Relaxed surfaces of CuAg2PSe3Te (Pmn21)

Miller indices refer to the conventional cell with roughly a = 7.7 Å, b = 7.5 Å, c = 6.8 Å. A slab's termination, or an adsorbate's site, needn't be the most stable one. Unless it was free, the lattice is the bulk crystal's, which may come from another functional.

A (010) slab (8 Ag, 4 Cu, 4 P, 12 Se and 4 Te atoms), relaxed in r2SCAN:
32
Lattice="6.7937 0 0 0 7.684 0 0 0 27.1408" pbc="T T F"
Se 0.022 1.998 7.142
Se 0.022 5.686 7.142
Ag 4.476 1.521 8.148
Ag 4.476 6.163 8.148
P 0.506 3.842 8.383
Cu 6.768 0 8.485
Te 2.983 3.842 8.735
Se 2.704 0 9.392
Se 6.14 3.842 10.278
Te 6.323 0 11.025
P 3.832 0 11.302
Cu 3.168 3.842 11.273
Ag 0.77 2.36 11.968
Ag 0.77 5.324 11.968
Se 3.304 1.831 12.549
Se 3.304 5.853 12.549
Se 6.701 2.011 14.592
Se 6.701 5.673 14.592
Ag 4.167 1.482 15.173
Ag 4.167 6.202 15.173
P 0.435 3.842 15.839
Cu 6.565 0 15.868
Te 2.926 3.842 16.116
Se 2.743 0 16.863
Se 6.101 3.842 17.748
Te 6.379 0 18.406
Cu 3.371 3.842 18.656
P 3.903 0 18.758
Ag 1.079 2.321 18.992
Ag 1.079 5.363 18.992
Se 3.419 1.844 19.998
Se 3.419 5.84 19.998

A (120) slab (16 Ag, 8 Cu, 8 P, 24 Se and 8 Te atoms), relaxed in r2SCAN with the first 32 atoms held:
64
Lattice="6.7937 0 0 0 17.0578 0 0 0 29.125" pbc="T T F"
Se 2.765 16.849 11.629
Cu 3.266 4.082 11.682
Ag 0.839 5.733 11.654
Se 3.381 6.442 11.922
Se 6.778 10.799 12.114
P 0.523 12.99 12.47
Te 3.002 13.12 12.74
Ag 4.236 10.566 12.835
Ag 0.839 3.03 12.956
Te 6.399 0.476 13.05
P 3.92 0.606 13.32
Se 3.381 2.798 13.677
Se 6.778 7.154 13.869
Ag 4.236 7.863 14.137
Cu 6.663 9.515 14.108
Se 6.162 13.805 14.162
Se 2.765 9.927 14.964
Cu 3.266 14.217 15.017
Ag 0.839 15.868 14.988
Se 3.381 16.577 15.256
Se 6.778 3.876 15.448
P 0.523 6.067 15.805
Te 3.002 6.197 16.075
Ag 4.236 3.643 16.169
Ag 0.839 13.165 16.29
Te 6.399 10.611 16.385
P 3.92 10.741 16.655
Se 3.381 12.933 17.011
Se 6.778 0.232 17.203
Cu 6.663 2.592 17.443
Ag 4.236 0.941 17.471
Se 6.162 6.882 17.496
Se 0.281 3.742 7.183
Ag 4.839 4.799 7.945
Se 3.142 6.779 8.078
Cu 1.081 5.661 8.311
Se 0.197 0.478 8.765
P 0.726 2.649 9.092
Te 3.186 2.953 9.413
Te 6.536 7.42 9.503
Ag 4.611 0.591 9.855
P 4.047 7.521 10.001
Se 3.725 9.683 10.25
Ag 1.248 9.378 10.444
Se 0.037 14.011 10.506
Se 6.307 3.578 10.732
Cu 0.044 16.363 10.822
Ag 4.489 14.912 11.158
Ag 1.093 8.819 17.967
Cu 3.441 7.369 18.303
Se 2.91 3.096 18.393
Se 3.434 9.72 18.619
Ag 4.645 14.354 18.681
Se 0.329 14.048 18.875
P 0.651 16.211 19.124
Ag 1.214 6.083 19.27
Te 3.139 16.311 19.622
Te 6.583 3.721 19.712
P 4.122 4.025 20.033
Se 3.594 6.196 20.36
Cu 4.478 1.013 20.814
Se 6.539 16.952 21.047
Ag 1.442 1.875 21.18
Se 3.678 2.932 21.942

A (110) slab (8 Ag, 4 Cu, 4 P, 12 Se and 4 Te atoms), relaxed in r2SCAN with the first 12 atoms held:
32
Lattice="6.7937 0 0 0 10.6694 0 0 0 24.4552" pbc="T T F"
Se 6.778 4.74 10.235
Ag 4.236 4.745 10.993
Se 6.162 8.236 11.241
Se 3.381 0.542 11.414
Ag 0.839 10.454 11.381
Cu 3.266 8.894 11.924
Cu 6.663 4.144 12.531
Se 6.778 1.827 13.041
Ag 4.236 2.584 13.074
Se 2.765 4.802 13.214
Ag 0.839 8.293 13.463
Se 3.381 8.298 14.22
Se 3.172 10.47 7.589
Se 0.157 7.326 7.747
Ag 4.621 8.373 8.124
Cu 1.194 9.398 8.178
Te 6.564 0.728 8.803
Se 3.748 3.142 8.826
Ag 1.274 2.874 9.118
P 4.085 1.012 9.264
P 0.584 6.904 9.906
Te 3.057 7.152 10.115
Te 6.453 5.886 14.34
P 3.981 6.133 14.549
P 0.688 1.356 15.191
Ag 4.671 10.164 15.338
Se 0.352 9.896 15.629
Te 3.167 1.64 15.652
Cu 4.591 3.639 16.277
Ag 1.224 4.665 16.331
Se 3.554 5.712 16.708
Se 6.569 2.568 16.866

A (001) slab (8 Ag, 4 Cu, 4 P, 12 Se and 4 Te atoms), relaxed in r2SCAN with the first 13 atoms held:
32
Lattice="7.4022 0 0 0 7.684 0 0 0 27.9875" pbc="T T F"
Se 0.48 3.842 12.523
Te 1.097 0 12.76
Cu 5.973 0 13.024
Se 4.733 2.022 13.138
Se 4.733 5.662 13.138
P 6.005 3.842 13.678
Ag 2.12 2.342 13.994
Ag 2.12 5.342 13.994
Se 6.922 0 15.92
Te 6.305 3.842 16.157
Cu 1.429 3.842 16.421
Se 2.669 1.82 16.535
Se 2.669 5.865 16.535
Te 5.298 3.857 8.297
Ag 0.18 2.756 9.175
Cu 7.091 5.31 9.191
Se 6.626 7.679 9.435
Se 2.471 1.621 9.486
Se 2.026 5.664 9.569
P 1.295 7.624 10.265
Ag 4.976 2.187 10.526
Ag 4.588 5.118 10.606
P 1.399 0.009 17.091
Ag 5.333 1.489 17.462
Ag 5.362 6.163 17.456
Se 0.537 3.492 19.17
Te 1.188 0.026 19.565
Ag 2.399 5.146 19.669
Cu 6.062 7.661 19.765
Se 4.828 1.978 19.984
Se 4.94 5.582 19.981
P 6.245 3.66 20.634
